Relaxed surfaces of Rh2ReIr (P3m1)

Miller indices refer to the conventional cell with roughly a = 2.7 Å, c = 8.7 Å. A slab's termination, or an adsorbate's site, needn't be the most stable one. Unless it was free, the lattice is the bulk crystal's, which may come from another functional.

A (0001) slab (1 Ir, 1 Re and 2 Rh atoms), relaxed in RPBE with the first 2 atoms held:
4
Lattice="2.7644 0 0 -1.3822 2.3941 0 0 0 21.0628" pbc="T T F"
Rh 0 1.596 6.041
Re 1.382 0.798 8.14
Ir 0 1.596 10.291
Rh 1.382 0.798 12.515

A (0001) slab with N added as an adsorbate (4 Ir, 1 N, 4 Re and 8 Rh atoms), relaxed in RPBE with the first 8 atoms held:
17
Lattice="5.5289 0 0 -2.7644 4.7881 0 0 0 21.0628" pbc="T T F"
Rh 0 1.596 6.041
Rh 2.764 1.596 6.041
Rh -1.382 3.99 6.041
Rh 1.382 3.99 6.041
Re 1.382 0.798 8.14
Re 4.147 0.798 8.14
Re 0 3.192 8.14
Re 2.764 3.192 8.14
Ir 0 1.596 10.25
Ir 2.764 1.596 10.297
Ir -1.382 3.99 10.297
Ir 1.382 3.99 10.297
Rh 2.764 3.192 12.523
Rh 1.403 0.786 12.616
Rh 4.126 0.786 12.616
Rh 0 3.216 12.616
N 0 1.596 13.631

A (0001) slab with N added as an adsorbate (4 Ir, 1 N, 4 Re and 8 Rh atoms), relaxed in RPBE with the first 8 atoms held:
17
Lattice="5.5289 0 0 -2.7644 4.7881 0 0 0 21.0628" pbc="T T F"
Rh 0 1.596 6.041
Rh 2.764 1.596 6.041
Rh -1.382 3.99 6.041
Rh 1.382 3.99 6.041
Re 1.382 0.798 8.14
Re 4.147 0.798 8.14
Re 0 3.192 8.14
Re 2.764 3.192 8.14
Ir 0 1.599 10.275
Ir 2.764 1.596 10.293
Ir -1.38 3.989 10.275
Ir 1.38 3.989 10.275
Rh 0 3.192 12.498
Rh 1.434 0.828 12.634
Rh 4.095 0.828 12.634
Rh 2.764 3.133 12.634
N 0 0 13.561

A (0001) slab with O added as an adsorbate (4 Ir, 1 O, 4 Re and 8 Rh atoms), relaxed in RPBE with the first 8 atoms held:
17
Lattice="5.5289 0 0 -2.7644 4.7881 0 0 0 21.0628" pbc="T T F"
Rh 0 1.596 6.041
Rh 2.764 1.596 6.041
Rh -1.382 3.99 6.041
Rh 1.382 3.99 6.041
Re 1.382 0.798 8.14
Re 4.147 0.798 8.14
Re 0 3.192 8.14
Re 2.764 3.192 8.14
Ir 0 1.596 10.261
Ir 2.764 1.589 10.282
Ir -1.376 3.993 10.282
Ir 1.376 3.993 10.282
Rh 2.764 3.192 12.496
Rh 1.414 0.78 12.589
Rh 4.115 0.78 12.589
Rh 0 3.228 12.589
O 0 1.596 13.774

A (0001) slab with O added as an adsorbate (4 Ir, 1 O, 4 Re and 8 Rh atoms), relaxed in RPBE with the first 8 atoms held:
17
Lattice="5.5289 0 0 -2.7644 4.7881 0 0 0 21.0628" pbc="T T F"
Rh 0 1.596 6.041
Rh 2.764 1.596 6.041
Rh -1.382 3.99 6.041
Rh 1.382 3.99 6.041
Re 1.382 0.798 8.14
Re 4.147 0.798 8.14
Re 0 3.192 8.14
Re 2.764 3.192 8.14
Ir 0 1.595 10.28
Ir 2.764 1.596 10.289
Ir -1.383 3.991 10.28
Ir 1.383 3.991 10.28
Rh 0 3.192 12.523
Rh 1.403 0.81 12.588
Rh 4.126 0.81 12.588
Rh 2.764 3.168 12.588
O 0 0 13.792
